Relaxed structures from a DFT study of Mn on Zn's site at the I2 stacking fault on (0001) in ZnO (P63mc)

They can include metastable forms and reference structures, such as a clean host or a free molecule. Learned potentials proposed many of the starting structures, and made any amorphous part.

A guest at one site (MnO120Zn119, net moment 5 μB), relaxed in r2SCAN:
240
Lattice="9.7068 -5.6042 0 0 11.2085 0 -1.6178 -0.934 26.0828" pbc="T T T"
O 4.854 -2.802 1.967
O 8.09 -2.802 1.966
O 0.001 0 1.967
O 3.236 0 1.966
O 6.472 0 1.966
O 1.618 2.802 1.966
O 4.854 2.802 1.965
O 8.09 2.802 1.966
O 0.001 5.604 1.967
O 3.236 5.604 1.966
O 6.472 5.604 1.966
O 1.619 8.406 1.967
Zn 6.472 -3.736 2.595
Zn 1.619 -0.934 2.596
Zn 4.854 -0.934 2.595
Zn 8.09 -0.934 2.596
Zn 0.001 1.868 2.596
Zn 3.236 1.868 2.595
Zn 6.472 1.868 2.595
Zn 1.619 4.67 2.595
Zn 4.854 4.67 2.595
Zn 8.089 4.67 2.595
Zn 0.001 7.473 2.595
Zn 3.236 7.472 2.596
O 6.472 -3.736 4.571
O 1.619 -0.934 4.572
O 4.855 -0.934 4.572
O 8.09 -0.934 4.572
O 0.001 1.868 4.572
O 3.237 1.868 4.571
O 6.472 1.868 4.571
O 1.619 4.67 4.572
O 4.854 4.67 4.571
O 8.09 4.67 4.572
O 0.001 7.473 4.571
O 3.237 7.473 4.572
Zn 4.855 -2.802 5.201
Zn 8.09 -2.802 5.201
Zn 0.001 0 5.201
Zn 3.237 0 5.201
Zn 6.472 0 5.201
Zn 1.619 2.802 5.201
Zn 4.854 2.802 5.2
Zn 8.09 2.802 5.201
Zn 0.001 5.605 5.201
Zn 3.237 5.605 5.201
Zn 6.472 5.605 5.201
Zn 1.618 8.407 5.201
O 4.855 -2.802 7.177
O 8.089 -2.803 7.177
O 0 0 7.177
O 3.237 0 7.177
O 6.473 0 7.177
O 1.619 2.802 7.177
O 4.854 2.802 7.177
O 8.09 2.801 7.177
O 0.001 5.605 7.177
O 3.237 5.605 7.177
O 6.472 5.605 7.177
O 1.618 8.407 7.177
Zn 6.472 -3.736 7.809
Zn 1.619 -0.934 7.806
Zn 4.854 -0.934 7.806
Zn 8.091 -0.935 7.805
Zn 0.001 1.868 7.806
Zn 3.237 1.868 7.806
Zn 6.472 1.868 7.806
Zn 1.619 4.67 7.806
Zn 4.854 4.67 7.806
Zn 8.088 4.67 7.805
Zn 0.001 7.472 7.809
Zn 3.237 7.474 7.805
O 6.472 -3.736 9.785
O 1.619 -0.933 9.782
O 4.855 -0.933 9.782
O 8.094 -0.936 9.781
O 0.001 1.868 9.782
O 3.237 1.868 9.782
O 6.472 1.868 9.782
O 1.619 4.67 9.782
O 4.854 4.67 9.782
O 8.086 4.668 9.781
O 0.001 7.472 9.785
O 3.237 7.477 9.781
Zn 4.855 -2.8 10.416
Zn 8.091 -2.803 10.416
Zn -0.003 -0.002 10.407
Zn 3.237 0 10.412
Zn 6.476 -0.002 10.407
Zn 1.619 2.802 10.412
Zn 4.855 2.802 10.412
Zn 8.089 2.801 10.416
Zn 0.003 5.604 10.416
Zn 3.237 5.609 10.407
Zn 6.471 5.604 10.416
Zn 1.619 8.408 10.416
O 4.854 -2.797 12.397
O 8.093 -2.805 12.397
O -0.009 -0.006 12.386
O 3.236 0.001 12.395
O 6.481 -0.006 12.386
O 1.62 2.801 12.395
O 4.853 2.801 12.395
O 8.086 2.799 12.397
O 0.005 5.602 12.397
O 3.236 5.615 12.386
O 6.467 5.602 12.397
O 1.618 8.411 12.397
Zn 8.087 -4.673 13.029
Zn 3.236 -1.866 13.031
Zn 6.476 -1.869 13.029
Zn 1.608 0.928 13.014
Zn 4.864 0.928 13.014
Zn 8.093 0.931 13.029
Zn 0.003 3.735 13.031
Zn 3.236 3.748 13.014
Zn 6.47 3.735 13.031
Zn 1.619 6.542 13.029
Zn 4.853 6.542 13.029
Zn -0.004 9.339 13.029
O 8.078 -4.676 15.01
O 3.236 -1.864 15.014
O 6.482 -1.875 15.01
O 1.568 0.905 14.991
O 4.904 0.905 14.991
O 8.1 0.928 15.01
O 0.004 3.734 15.014
O 6.468 3.734 15.014
O 3.236 3.794 14.991
O 1.617 6.551 15.01
O 4.854 6.551 15.01
O -0.01 9.333 15.01
Zn 6.471 -3.736 15.647
Zn 1.607 -0.948 15.644
Zn 4.865 -0.948 15.644
Zn 8.092 -0.936 15.645
Zn -0.017 1.865 15.644
Mn 3.236 1.868 15.632
Zn 6.489 1.865 15.644
Zn 1.612 4.687 15.644
Zn 4.86 4.687 15.644
Zn 8.086 4.668 15.645
Zn 0 7.472 15.647
Zn 3.236 7.475 15.645
O 6.471 -3.736 17.624
O 1.616 -0.934 17.622
O 4.855 -0.934 17.622
O 8.09 -0.935 17.622
O -0.001 1.866 17.622
O 6.472 1.866 17.622
O 1.619 4.671 17.622
O 4.852 4.671 17.622
O 8.088 4.669 17.622
O 0 7.472 17.624
O 3.236 7.474 17.622
O 3.236 1.868 17.672
Zn 8.088 -4.672 18.254
Zn 3.236 -1.866 18.252
Zn 6.473 -1.869 18.254
Zn 1.61 0.929 18.267
Zn 4.861 0.929 18.267
Zn 8.09 0.932 18.254
Zn 0.002 3.735 18.252
Zn 3.236 3.745 18.267
Zn 6.469 3.735 18.252
Zn 1.618 6.54 18.254
Zn 4.853 6.54 18.254
Zn -0.002 9.34 18.254
O 8.089 -4.67 20.23
O 3.236 -1.868 20.229
O 6.472 -1.869 20.23
O 1.614 0.932 20.241
O 4.858 0.932 20.241
O 8.09 0.934 20.23
O 0 3.736 20.229
O 3.236 3.741 20.241
O 6.471 3.736 20.229
O 1.618 6.539 20.23
O 4.854 6.539 20.23
O 0 9.34 20.23
Zn 6.472 -3.736 20.861
Zn 1.618 -0.937 20.864
Zn 4.854 -0.938 20.864
Zn 8.089 -0.934 20.86
Zn -0.003 1.87 20.864
Zn 3.236 1.868 20.858
Zn 6.475 1.87 20.864
Zn 1.615 4.672 20.864
Zn 4.857 4.672 20.864
Zn 8.089 4.67 20.86
Zn 0 7.472 20.861
Zn 3.236 7.472 20.86
O 6.472 -3.736 22.837
O 1.618 -0.936 22.84
O 4.854 -0.936 22.84
O 8.089 -0.934 22.836
O -0.001 1.869 22.84
O 3.236 1.868 22.837
O 6.473 1.869 22.84
O 1.617 4.671 22.84
O 4.855 4.671 22.84
O 8.089 4.67 22.836
O 0 7.472 22.837
O 3.236 7.472 22.837
Zn 8.089 -4.671 23.468
Zn 3.236 -1.869 23.469
Zn 6.472 -1.869 23.468
Zn 1.618 0.934 23.466
Zn 4.853 0.934 23.466
Zn 8.09 0.933 23.468
Zn 0 3.736 23.469
Zn 3.236 3.736 23.466
Zn 6.472 3.736 23.469
Zn 1.618 6.539 23.468
Zn 4.854 6.539 23.468
Zn -0.001 9.34 23.468
O 8.089 -4.67 25.444
O 3.236 -1.868 25.445
O 6.472 -1.868 25.444
O 1.618 0.934 25.443
O 4.854 0.934 25.443
O 8.09 0.934 25.444
O 0 3.736 25.445
O 3.236 3.736 25.443
O 6.472 3.736 25.445
O 1.618 6.539 25.444
O 4.854 6.539 25.444
O 0 9.34 25.444
Zn 3.236 -3.736 26.074
Zn 6.472 -3.736 26.073
Zn -1.617 -0.934 26.074
Zn 1.618 -0.934 26.072
Zn 4.854 -0.934 26.072
Zn 0.001 1.868 26.072
Zn 3.236 1.868 26.072
Zn 6.472 1.868 26.072
Zn -1.617 4.67 26.074
Zn 1.619 4.67 26.072
Zn 4.854 4.67 26.072
Zn 0.001 7.472 26.073

A guest at one site (MnO120Zn119, net moment 5 μB), relaxed in r2SCAN:
240
Lattice="9.7068 -5.6042 0 0 11.2085 0 -1.6178 -0.934 26.0828" pbc="T T T"
O 4.853 -2.804 1.961
O 8.088 -2.802 1.961
O -0.001 -0.002 1.96
O 3.236 0 1.966
O 6.473 -0.001 1.96
O 1.618 2.801 1.966
O 4.853 2.801 1.967
O 8.09 2.802 1.961
O -0.001 5.604 1.961
O 3.236 5.605 1.96
O 6.473 5.604 1.961
O 1.618 8.404 1.961
Zn 6.471 -3.737 2.592
Zn 1.615 -0.936 2.588
Zn 4.856 -0.936 2.589
Zn 8.089 -0.935 2.594
Zn -0.003 1.866 2.588
Zn 3.236 1.867 2.599
Zn 6.474 1.866 2.588
Zn 1.618 4.673 2.588
Zn 4.854 4.673 2.588
Zn 8.089 4.669 2.594
Zn 0 7.472 2.592
Zn 3.236 7.472 2.594
O 6.472 -3.737 4.567
O 1.612 -0.938 4.564
O 4.86 -0.938 4.564
O 8.09 -0.935 4.57
O -0.006 1.864 4.564
O 3.236 1.868 4.58
O 6.478 1.864 4.564
O 1.618 4.677 4.564
O 4.854 4.676 4.564
O 8.089 4.669 4.57
O 0 7.472 4.567
O 3.236 7.472 4.57
Zn 4.855 -2.804 5.2
Zn 8.087 -2.803 5.2
Zn 0 -0.001 5.201
Zn 3.236 -0.014 5.186
Zn 6.472 -0.001 5.201
Zn 1.607 2.808 5.185
Zn 4.865 2.808 5.186
Zn 8.091 2.801 5.2
Zn 0 5.605 5.2
Zn 3.236 5.604 5.201
Zn 6.472 5.605 5.2
Zn 1.617 8.404 5.2
O 4.855 -2.814 7.176
O 8.078 -2.798 7.176
O 3.236 -0.058 7.157
O 0.004 0.001 7.179
O 6.468 0.001 7.179
O 1.567 2.831 7.157
O 4.904 2.83 7.157
O 8.1 2.806 7.176
O -0.009 5.611 7.176
O 3.236 5.6 7.179
O 6.481 5.611 7.176
O 1.616 8.394 7.176
Zn 6.471 -3.737 7.813
Zn 1.612 -0.95 7.81
Zn 4.86 -0.95 7.81
Zn 8.087 -0.934 7.808
Zn -0.017 1.87 7.81
Mn 3.235 1.868 7.806
Zn 6.488 1.869 7.81
Zn 1.608 4.683 7.81
Zn 4.864 4.683 7.81
Zn 8.091 4.671 7.808
Zn 0 7.472 7.813
Zn 3.236 7.469 7.808
O 6.472 -3.737 9.79
O 1.62 -0.936 9.787
O 4.852 -0.936 9.787
O 8.088 -0.934 9.786
O 0 1.87 9.787
O 3.236 1.868 9.843
O 6.472 1.869 9.787
O 1.616 4.669 9.787
O 4.856 4.669 9.787
O 8.091 4.671 9.786
O 0.001 7.472 9.79
O 3.236 7.47 9.786
Zn 4.853 -2.805 10.421
Zn 8.088 -2.8 10.421
Zn 0.002 0.001 10.418
Zn 3.236 -0.01 10.437
Zn 6.47 0 10.418
Zn 1.61 2.806 10.437
Zn 4.862 2.806 10.437
Zn 8.091 2.804 10.421
Zn -0.002 5.604 10.421
Zn 3.236 5.601 10.418
Zn 6.474 5.604 10.421
Zn 1.62 8.403 10.421
O 4.853 -2.805 12.402
O 8.088 -2.801 12.402
O 0.002 0 12.4
O 3.236 -0.006 12.415
O 6.47 0 12.4
O 1.613 2.804 12.415
O 4.859 2.804 12.415
O 8.091 2.803 12.402
O -0.002 5.604 12.402
O 3.236 5.602 12.4
O 6.474 5.604 12.402
O 1.619 8.404 12.402
Zn 8.091 -4.669 13.034
Zn 3.236 -1.875 13.041
Zn 6.469 -1.868 13.034
Zn 1.618 0.933 13.039
Zn 4.854 0.934 13.039
Zn 8.087 0.935 13.034
Zn -0.005 3.739 13.041
Zn 3.236 3.735 13.039
Zn 6.477 3.739 13.041
Zn 1.618 6.535 13.034
Zn 4.854 6.535 13.034
Zn 0.003 9.341 13.034
O 8.09 -4.67 15.015
O 3.236 -1.872 15.021
O 6.471 -1.869 15.015
O 1.618 0.933 15.02
O 4.854 0.933 15.02
O 8.089 0.934 15.015
O -0.002 3.737 15.021
O 3.236 3.736 15.02
O 6.474 3.737 15.021
O 1.618 6.537 15.015
O 4.854 6.537 15.015
O 0.001 9.34 15.015
Zn 6.472 -3.737 15.646
Zn 1.619 -0.935 15.648
Zn 4.853 -0.935 15.648
Zn 8.087 -0.933 15.648
Zn 0 1.868 15.648
Zn 3.236 1.867 15.649
Zn 6.472 1.868 15.648
Zn 1.617 4.669 15.648
Zn 4.855 4.669 15.649
Zn 8.092 4.671 15.648
Zn 0 7.472 15.646
Zn 3.236 7.468 15.648
O 6.471 -3.737 17.622
O 1.618 -0.935 17.624
O 4.854 -0.935 17.624
O 8.088 -0.934 17.624
O 0 1.867 17.624
O 3.236 1.867 17.625
O 6.472 1.868 17.624
O 1.618 4.67 17.624
O 4.854 4.67 17.624
O 8.09 4.67 17.624
O 0 7.472 17.622
O 3.236 7.471 17.624
Zn 8.089 -4.671 18.253
Zn 3.236 -1.869 18.253
Zn 6.471 -1.869 18.254
Zn 1.618 0.933 18.253
Zn 4.854 0.933 18.253
Zn 8.09 0.934 18.253
Zn 0 3.736 18.253
Zn 3.236 3.736 18.253
Zn 6.472 3.736 18.253
Zn 1.617 6.538 18.253
Zn 4.854 6.538 18.253
Zn 0 9.339 18.253
O 8.089 -4.671 20.229
O 3.236 -1.869 20.229
O 6.471 -1.869 20.23
O 1.618 0.933 20.23
O 4.854 0.933 20.23
O 8.09 0.934 20.229
O 0 3.735 20.229
O 3.236 3.735 20.229
O 6.472 3.736 20.229
O 1.618 6.538 20.23
O 4.854 6.538 20.229
O 0.001 9.34 20.229
Zn 6.472 -3.737 20.859
Zn 1.618 -0.935 20.859
Zn 4.853 -0.935 20.859
Zn 8.089 -0.935 20.858
Zn 0 1.867 20.859
Zn 3.236 1.867 20.859
Zn 6.471 1.867 20.858
Zn 1.618 4.669 20.859
Zn 4.854 4.669 20.858
Zn 8.09 4.67 20.859
Zn 0 7.472 20.859
Zn 3.236 7.472 20.858
O 6.472 -3.737 22.835
O 1.618 -0.934 22.835
O 4.853 -0.935 22.835
O 8.09 -0.935 22.834
O 0 1.867 22.835
O 3.235 1.867 22.835
O 6.471 1.867 22.834
O 1.618 4.669 22.835
O 4.853 4.669 22.834
O 8.09 4.67 22.835
O 0 7.472 22.835
O 3.236 7.472 22.834
Zn 8.09 -4.671 23.464
Zn 3.235 -1.869 23.464
Zn 6.471 -1.869 23.462
Zn 1.618 0.933 23.465
Zn 4.853 0.934 23.464
Zn 8.089 0.933 23.463
Zn 0 3.735 23.464
Zn 3.236 3.735 23.464
Zn 6.471 3.735 23.462
Zn 1.618 6.538 23.462
Zn 4.853 6.537 23.463
Zn 0 9.34 23.464
O 8.09 -4.67 25.441
O 3.235 -1.869 25.441
O 6.471 -1.869 25.438
O 1.618 0.933 25.442
O 4.853 0.934 25.441
O 8.089 0.933 25.439
O 0 3.735 25.441
O 3.236 3.735 25.441
O 6.471 3.735 25.438
O 1.618 6.538 25.438
O 4.853 6.538 25.439
O 0.001 9.34 25.441
Zn 6.471 -3.736 26.068
Zn 1.618 -0.934 26.072
Zn 4.854 -0.935 26.067
Zn 8.088 -0.935 26.068
Zn 0.001 1.867 26.072
Zn 3.235 1.867 26.072
Zn 6.472 1.868 26.068
Zn 1.618 4.67 26.067
Zn 4.854 4.67 26.068
Zn 8.089 4.669 26.067
Zn 0 7.471 26.068
Zn 3.235 7.471 26.068

A guest at one site (MnO120Zn119, net moment 5 μB), relaxed in r2SCAN:
240
Lattice="9.7068 -5.6042 0 0 11.2085 0 -1.6178 -0.934 26.0828" pbc="T T T"
O 4.855 -2.803 1.965
O 8.09 -2.801 1.966
O 0 0 2.024
O 3.236 -0.001 1.966
O 6.471 0 1.969
O 1.617 2.804 1.966
O 4.852 2.802 1.965
O 8.087 2.802 1.966
O 0 5.606 1.965
O 3.236 5.604 1.969
O 6.471 5.603 1.966
O 1.619 8.407 1.966
Zn 6.473 -3.737 2.596
Zn 1.627 -0.939 2.613
Zn 4.855 -0.935 2.598
Zn 8.09 -0.932 2.598
Zn 0 1.878 2.613
Zn 3.234 1.867 2.596
Zn 6.469 1.868 2.598
Zn 1.617 4.672 2.598
Zn 4.852 4.669 2.598
Zn 8.08 4.665 2.613
Zn 0 7.474 2.596
Zn 3.238 7.472 2.598
O 6.471 -3.736 4.573
O 1.623 -0.936 4.587
O 4.854 -0.934 4.574
O 8.089 -0.933 4.574
O 0 1.874 4.587
O 3.236 1.868 4.573
O 6.471 1.868 4.574
O 1.618 4.671 4.574
O 4.853 4.67 4.574
O 8.085 4.668 4.587
O 0 7.472 4.573
O 3.236 7.472 4.574
Zn 4.854 -2.802 5.205
Zn 8.086 -2.8 5.209
Zn 0 0 5.202
Zn 3.239 0.002 5.209
Zn 6.472 0 5.205
Zn 1.621 2.804 5.209
Zn 4.854 2.802 5.205
Zn 8.089 2.798 5.209
Zn 0 5.604 5.205
Zn 3.236 5.604 5.205
Zn 6.468 5.606 5.209
Zn 1.618 8.403 5.209
O 4.854 -2.802 7.181
O 8.088 -2.801 7.184
O 0 0 7.181
O 3.237 0.001 7.184
O 6.471 0 7.181
O 1.619 2.803 7.184
O 4.854 2.802 7.181
O 8.089 2.801 7.184
O 0 5.604 7.181
O 3.236 5.604 7.181
O 6.47 5.605 7.184
O 1.618 8.405 7.184
Zn 6.471 -3.736 7.814
Zn 1.618 -0.934 7.81
Zn 4.855 -0.935 7.812
Zn 8.089 -0.933 7.812
Zn 0 1.868 7.81
Zn 3.237 1.869 7.814
Zn 6.47 1.868 7.812
Zn 1.618 4.671 7.812
Zn 4.853 4.67 7.812
Zn 8.089 4.67 7.81
Zn 0 7.471 7.814
Zn 3.237 7.472 7.812
O 6.471 -3.736 9.789
O 1.618 -0.934 9.787
O 4.854 -0.934 9.788
O 8.089 -0.934 9.788
O 0 1.868 9.787
O 3.236 1.868 9.789
O 6.471 1.868 9.788
O 1.618 4.671 9.788
O 4.853 4.67 9.788
O 8.089 4.67 9.787
O 0 7.472 9.789
O 3.236 7.472 9.788
Zn 4.854 -2.802 10.42
Zn 8.09 -2.802 10.418
Zn 0 0 10.418
Zn 3.236 0 10.418
Zn 6.472 0 10.419
Zn 1.618 2.802 10.418
Zn 4.854 2.802 10.42
Zn 8.089 2.803 10.419
Zn 0 5.604 10.42
Zn 3.236 5.605 10.419
Zn 6.472 5.604 10.419
Zn 1.618 8.407 10.418
O 4.853 -2.802 12.4
O 8.089 -2.802 12.399
O 0 0 12.399
O 3.236 0 12.399
O 6.471 0 12.4
O 1.618 2.802 12.399
O 4.854 2.802 12.401
O 8.089 2.802 12.4
O 0 5.604 12.4
O 3.236 5.605 12.4
O 6.471 5.604 12.4
O 1.618 8.407 12.399
Zn 8.089 -4.67 13.031
Zn 3.235 -1.868 13.031
Zn 6.472 -1.868 13.031
Zn 1.618 0.934 13.031
Zn 4.854 0.934 13.031
Zn 8.089 0.934 13.032
Zn 0 3.736 13.031
Zn 3.236 3.736 13.031
Zn 6.472 3.736 13.032
Zn 1.618 6.539 13.031
Zn 4.854 6.538 13.032
Zn 0 9.341 13.031
O 8.089 -4.671 15.013
O 3.235 -1.868 15.012
O 6.471 -1.869 15.012
O 1.617 0.934 15.012
O 4.854 0.934 15.012
O 8.089 0.935 15.013
O 0 3.736 15.012
O 3.236 3.736 15.012
O 6.472 3.736 15.013
O 1.617 6.539 15.012
O 4.854 6.538 15.013
O 0 9.341 15.013
Zn 6.472 -3.736 15.643
Zn 1.617 -0.934 15.643
Zn 4.854 -0.934 15.642
Zn 8.089 -0.934 15.641
Zn 0 1.868 15.643
Zn 3.236 1.868 15.641
Zn 6.471 1.868 15.643
Zn 1.618 4.67 15.642
Zn 4.854 4.67 15.643
Zn 8.089 4.67 15.644
Zn 0 7.473 15.643
Zn 3.236 7.472 15.641
O 6.472 -3.736 17.62
O 1.617 -0.935 17.619
O 4.853 -0.934 17.618
O 8.089 -0.934 17.617
O -0.001 1.868 17.62
O 3.236 1.868 17.617
O 6.471 1.869 17.62
O 1.618 4.67 17.618
O 4.854 4.669 17.62
O 8.089 4.67 17.621
O 0 7.473 17.62
O 3.236 7.472 17.617
Zn 3.236 -1.869 18.247
Zn 6.471 -1.867 18.247
Zn 1.618 0.934 18.246
Zn 4.853 0.934 18.247
Zn 8.089 0.933 18.246
Zn 0 3.737 18.247
Zn 3.235 3.736 18.247
Zn 1.618 6.538 18.247
Zn 4.853 6.539 18.246
Zn 8.089 -4.671 18.251
Zn 6.472 3.736 18.251
Zn 0 9.341 18.251
O 8.089 -4.671 20.228
O 3.237 -1.869 20.223
O 6.472 -1.867 20.223
O 1.619 0.935 20.222
O 4.852 0.934 20.223
O 8.089 0.933 20.222
O 0 3.738 20.223
O 3.235 3.735 20.223
O 6.472 3.737 20.228
O 1.619 6.538 20.223
O 4.852 6.539 20.222
O 0 9.341 20.228
Zn 6.469 -3.734 20.85
Zn 1.621 -0.933 20.85
Zn 4.854 -0.934 20.853
Zn 8.089 -0.934 20.855
Zn 0.003 1.87 20.85
Zn 3.236 1.868 20.855
Zn 6.471 1.865 20.85
Zn 1.618 4.67 20.853
Zn 4.851 4.672 20.85
Zn 8.089 4.67 20.86
Zn 0 7.469 20.85
Zn 3.236 7.472 20.855
O 6.465 -3.733 22.826
O 1.624 -0.931 22.826
O 4.853 -0.934 22.829
O 8.089 -0.935 22.832
O 0.006 1.872 22.826
O 3.236 1.869 22.832
O 6.471 1.861 22.826
O 1.618 4.67 22.829
O 4.847 4.674 22.826
O 8.089 4.67 22.842
O 0 7.465 22.826
O 3.235 7.473 22.832
Zn 8.089 -4.657 23.447
Zn 6.46 3.73 23.447
Zn 0.011 9.334 23.447
Zn 3.238 -1.868 23.462
Zn 6.47 -1.866 23.462
Zn 1.619 0.935 23.462
Zn 4.853 0.932 23.462
Zn 8.089 0.933 23.462
Zn 0.001 3.738 23.462
Zn 3.234 3.736 23.462
Zn 1.619 6.537 23.462
Zn 4.853 6.539 23.462
O 8.089 -4.612 25.419
O 3.247 -1.872 25.438
O 6.47 -1.856 25.438
O 1.615 0.932 25.441
O 4.844 0.927 25.438
O 8.089 0.938 25.441
O 0.002 3.748 25.438
O 3.225 3.732 25.438
O 6.421 3.707 25.419
O 1.627 6.531 25.438
O 4.857 6.537 25.441
O 0.05 9.312 25.419
Zn 3.238 -3.737 26.07
Zn 6.465 -3.721 26.071
Mn -1.617 -0.934 26.069
Zn 1.635 -0.936 26.071
Zn 4.854 -0.934 26.075
Zn 0.007 1.884 26.071
Zn 3.234 1.867 26.07
Zn 6.461 1.855 26.071
Zn -1.618 4.673 26.07
Zn 1.618 4.67 26.075
Zn 4.837 4.668 26.071
Zn 0.01 7.459 26.071
